Relaxed structures: Pbam Pb3O4(110) on Fm-3m CaF2(111)

2 cells of Pb3O4(110) on 6 of CaF2(111), with [001] along [1-21]; the film is strained by −3.4% and −4.1% in the plane and +3.4% along its normal. The learned potential PET-MAD placed the film on the substrate, for up to three pairs of terminations. DFT then relaxed up to 6 Å on each side of the interface, with the rest of the substrate held and the rest of the film rigid, and the same atoms of each slab alone.

The interface (36 Ca, 72 F, 64 O and 48 Pb atoms), relaxed in r2SCAN+rVV10:
220
Lattice="0 6.6465 0 -11.5121 0 0 0 0 56" pbc="T T F"
F -11.508 0.002 7.471
F -7.67 0.002 7.471
F -3.833 0.002 7.471
F -9.589 3.325 7.471
F -5.752 3.325 7.471
F -1.914 3.325 7.471
Ca -9.591 1.106 8.28
Ca -5.754 1.106 8.28
Ca -1.917 1.106 8.28
Ca -11.51 4.429 8.28
Ca -7.673 4.429 8.28
Ca -3.835 4.429 8.28
F -11.508 2.216 9.07
F -7.67 2.216 9.07
F -3.833 2.216 9.07
F -9.589 5.539 9.07
F -5.752 5.539 9.07
F -1.914 5.539 9.07
F -9.593 1.107 10.612
F -5.756 1.107 10.612
F -1.918 1.107 10.612
F -7.674 4.431 10.612
F -3.837 4.431 10.612
F 0 4.431 10.612
Ca -7.678 2.215 11.396
Ca -3.841 2.215 11.396
Ca -0.004 2.215 11.396
Ca -9.597 5.538 11.396
Ca -5.76 5.538 11.396
Ca -1.922 5.538 11.396
F -9.593 3.322 12.185
F -5.756 3.322 12.185
F -1.919 3.322 12.185
F -7.675 6.645 12.185
F -3.837 6.645 12.185
F 0 6.645 12.185
F -7.675 2.216 13.756
F -3.837 2.216 13.756
F 0 2.216 13.756
F -9.593 5.539 13.756
F -5.756 5.539 13.756
F -1.919 5.539 13.756
Ca -7.675 0 14.539
Ca -3.837 0 14.539
Ca 0 0 14.539
Ca -9.593 3.323 14.539
Ca -5.756 3.323 14.539
Ca -1.919 3.323 14.539
F -9.593 1.108 15.322
F -5.756 1.108 15.322
F -1.919 1.108 15.322
F -7.675 4.431 15.322
F -3.837 4.431 15.322
F 0 4.431 15.322
F -7.675 0 16.889
F -3.837 0 16.889
F 0 0 16.889
F -9.593 3.323 16.889
F -5.756 3.323 16.889
F -1.919 3.323 16.889
Ca -9.593 1.108 17.672
Ca -5.756 1.108 17.672
Ca -1.919 1.108 17.672
Ca -7.675 4.431 17.672
Ca -3.837 4.431 17.672
Ca 0 4.431 17.672
F -7.675 2.216 18.456
F -3.837 2.216 18.456
F 0 2.216 18.456
F -9.593 5.539 18.456
F -5.756 5.539 18.456
F -1.919 5.539 18.456
F -9.602 1.104 20.017
F -5.746 1.099 20.023
F -1.918 1.105 20.028
F -7.67 4.424 20.018
F -3.831 4.427 20.021
F -0.008 4.428 20.024
Ca -7.679 2.209 20.787
Ca -3.82 2.202 20.818
Ca -0.011 2.224 20.815
Ca -9.598 5.524 20.785
Ca -5.741 5.538 20.798
Ca -1.927 5.53 20.821
F 0.001 0 21.584
F -9.59 3.31 21.585
F -5.742 3.308 21.569
F -1.931 3.331 21.626
F -7.688 6.636 21.56
F -3.825 6.635 21.624
F -7.668 2.196 23.113
F -0.001 2.24 23.142
F -9.602 5.497 23.116
F -5.775 5.528 23.11
F -3.82 2.188 23.167
F -1.901 5.544 23.178
Ca -11.48 0.003 23.878
Ca -9.599 3.294 23.935
Ca -5.749 3.309 23.859
Ca -7.689 6.62 23.856
Ca -1.969 3.345 24.027
Ca -3.801 6.631 24.003
F -9.578 1.075 24.654
F -5.756 1.06 24.674
F -1.82 1.141 24.728
F -7.68 4.389 24.684
F -3.917 4.436 24.672
F -0.006 4.43 24.775
O -2.279 3.282 27.145
O -2.372 6.541 27.213
Pb -0.861 1.556 27.342
Pb -6.666 1.687 27.412
Pb -6.643 4.998 27.396
Pb -0.71 4.919 27.552
O -9.015 1.672 27.825
O -8.993 4.986 27.805
O -4.702 1.629 28.728
O -4.706 4.941 28.755
O -6.947 0.012 28.922
O -6.947 3.35 28.943
Pb -3.331 3.282 29.057
Pb -3.334 6.597 29.102
Pb -9.105 0 29.213
Pb -9.1 3.325 29.226
O -1.964 1.627 29.454
O -11.224 3.333 29.469
O -11.229 6.617 29.484
O -1.99 4.921 29.559
O -9.179 1.652 30.689
O -9.161 4.982 30.693
Pb -5.822 4.938 30.948
Pb -5.822 1.625 30.959
Pb -0.077 1.656 31.016
O -4.242 3.276 31.063
Pb -0.034 4.974 31.102
O -4.239 6.618 31.076
O -10.24 3.276 33.018
O -10.24 6.599 33.018
Pb -2.959 1.599 33.122
Pb -2.959 4.922 33.122
Pb -8.651 1.621 33.207
Pb -8.651 4.944 33.207
O -5.357 1.616 33.516
O -5.357 4.94 33.516
O -1.008 1.606 34.592
O -1.008 4.93 34.592
O -3.304 3.275 34.715
O -3.304 6.598 34.715
Pb -11.172 3.273 34.984
Pb -5.415 3.274 34.982
Pb -11.172 6.597 34.984
Pb -5.415 6.598 34.982
O -7.527 3.27 35.251
O -7.527 6.593 35.251
O -9.822 1.619 35.38
O -9.822 4.942 35.38
O -5.477 1.612 36.448
O -5.477 4.935 36.448
Pb -7.865 1.619 36.846
Pb -2.181 1.6 36.767
Pb -7.865 4.943 36.846
Pb -2.181 4.923 36.767
O -0.592 3.269 36.953
O -0.592 6.592 36.953
O -6.535 3.276 38.812
O -6.535 6.599 38.812
Pb -10.767 1.599 38.917
Pb -10.767 4.922 38.917
Pb -4.946 1.621 39.001
Pb -4.946 4.944 39.001
O -1.653 1.616 39.31
O -1.653 4.94 39.31
O -8.815 1.606 40.387
O -8.815 4.93 40.387
O -11.112 3.275 40.509
O -11.112 6.598 40.509
Pb -7.467 3.273 40.779
Pb -1.71 3.274 40.777
Pb -7.467 6.597 40.779
Pb -1.71 6.598 40.777
O -3.822 3.27 41.046
O -3.822 6.593 41.046
O -6.118 1.619 41.175
O -6.118 4.942 41.175
O -1.772 1.612 42.243
O -1.772 4.935 42.243
Pb -9.988 1.6 42.562
Pb -4.16 1.619 42.641
Pb -9.988 4.923 42.562
Pb -4.16 4.943 42.641
O -8.4 3.269 42.748
O -8.4 6.592 42.748
O -2.873 3.263 44.644
O -2.873 6.587 44.644
Pb -7.072 1.594 44.701
Pb -7.072 4.917 44.701
Pb -1.284 1.601 44.779
Pb -1.284 4.925 44.779
O -9.492 1.6 45.08
O -9.492 4.923 45.08
O -5.152 1.6 46.19
O -5.152 4.923 46.19
O -7.427 3.259 46.293
O -7.427 6.582 46.293
Pb -9.555 3.262 46.558
Pb -3.793 3.263 46.624
Pb -9.555 6.585 46.558
Pb -3.793 6.586 46.624
O -0.206 3.263 46.852
O -0.206 6.586 46.852
O -2.424 1.602 46.986
O -2.424 4.925 46.986
O -9.671 1.601 47.952
O -9.671 4.924 47.952
Pb -6.336 1.601 48.281
Pb -6.336 4.924 48.281
Pb -0.513 1.601 48.371
Pb -0.513 4.925 48.371
O -4.821 3.261 48.486
O -4.821 6.585 48.486

The strained slab of Pbam Pb3O4(110) alone (64 O and 48 Pb atoms), relaxed in r2SCAN+rVV10:
112
Lattice="0 6.6465 0 -11.5121 0 0 0 0 34.56" pbc="T T F"
O -2.336 3.264 6.678
O -2.336 6.587 6.678
Pb -6.638 1.601 6.782
Pb -6.638 4.924 6.781
Pb -0.816 1.603 6.897
Pb -0.816 4.926 6.897
O -8.987 1.601 7.2
O -8.986 4.924 7.2
O -4.723 1.602 8.18
O -4.723 4.925 8.18
O -6.941 3.263 8.296
O -6.942 6.586 8.295
Pb -3.351 3.264 8.541
Pb -3.352 6.587 8.541
Pb -9.099 3.263 8.594
Pb -9.1 6.585 8.594
O -11.225 3.262 8.862
O -11.226 6.586 8.862
O -1.984 1.602 8.97
O -1.984 4.926 8.969
O -9.162 1.601 10.073
O -9.162 4.924 10.073
Pb -5.862 1.603 10.36
Pb -5.862 4.926 10.36
Pb -0.045 1.601 10.463
O -4.279 3.264 10.511
Pb -0.045 4.924 10.463
O -4.279 6.587 10.511
O -10.258 3.261 12.415
O -10.258 6.584 12.415
Pb -2.978 1.585 12.52
Pb -2.978 4.908 12.52
Pb -8.669 1.606 12.604
Pb -8.669 4.93 12.604
O -5.375 1.602 12.914
O -5.375 4.925 12.914
O -1.026 1.592 13.99
O -1.026 4.915 13.99
O -3.323 3.261 14.112
O -3.323 6.584 14.112
Pb -11.19 3.259 14.382
Pb -5.433 3.26 14.38
Pb -11.19 6.582 14.382
Pb -5.433 6.583 14.38
O -7.545 3.255 14.649
O -7.545 6.578 14.649
O -9.84 1.604 14.778
O -9.84 4.928 14.778
O -5.495 1.598 15.846
O -5.495 4.921 15.846
Pb -7.883 1.605 16.244
Pb -2.199 1.585 16.165
Pb -7.883 4.928 16.244
Pb -2.199 4.909 16.165
O -0.611 3.255 16.351
O -0.611 6.578 16.351
O -6.553 3.261 18.21
O -6.553 6.584 18.21
Pb -10.785 1.585 18.315
Pb -10.785 4.908 18.315
Pb -4.964 1.606 18.399
Pb -4.964 4.93 18.399
O -1.671 1.602 18.708
O -1.671 4.925 18.708
O -8.833 1.592 19.785
O -8.833 4.915 19.785
O -11.13 3.261 19.907
O -11.13 6.584 19.907
Pb -7.485 3.259 20.177
Pb -1.728 3.26 20.175
Pb -7.485 6.582 20.177
Pb -1.728 6.583 20.175
O -3.84 3.255 20.444
O -3.84 6.578 20.444
O -6.136 1.604 20.573
O -6.136 4.928 20.573
O -1.791 1.598 21.641
O -1.791 4.921 21.641
Pb -10.006 1.585 21.959
Pb -4.178 1.605 22.039
Pb -10.006 4.909 21.959
Pb -4.178 4.928 22.039
O -8.418 3.255 22.146
O -8.418 6.578 22.146
O -2.892 3.249 24.042
O -2.892 6.572 24.042
Pb -7.09 1.579 24.099
Pb -7.09 4.902 24.099
Pb -1.302 1.587 24.177
Pb -1.302 4.91 24.177
O -9.511 1.585 24.478
O -9.511 4.908 24.478
O -5.171 1.586 25.588
O -5.171 4.909 25.588
O -7.445 3.244 25.691
O -7.445 6.568 25.691
Pb -9.573 3.247 25.956
Pb -3.811 3.248 26.021
Pb -9.573 6.571 25.956
Pb -3.811 6.572 26.021
O -0.224 3.248 26.25
O -0.224 6.572 26.25
O -2.442 1.588 26.384
O -2.442 4.911 26.384
O -9.689 1.586 27.35
O -9.689 4.91 27.35
Pb -6.354 1.587 27.679
Pb -6.354 4.91 27.679
Pb -0.531 1.587 27.769
Pb -0.531 4.91 27.769
O -4.839 3.247 27.884
O -4.839 6.57 27.884
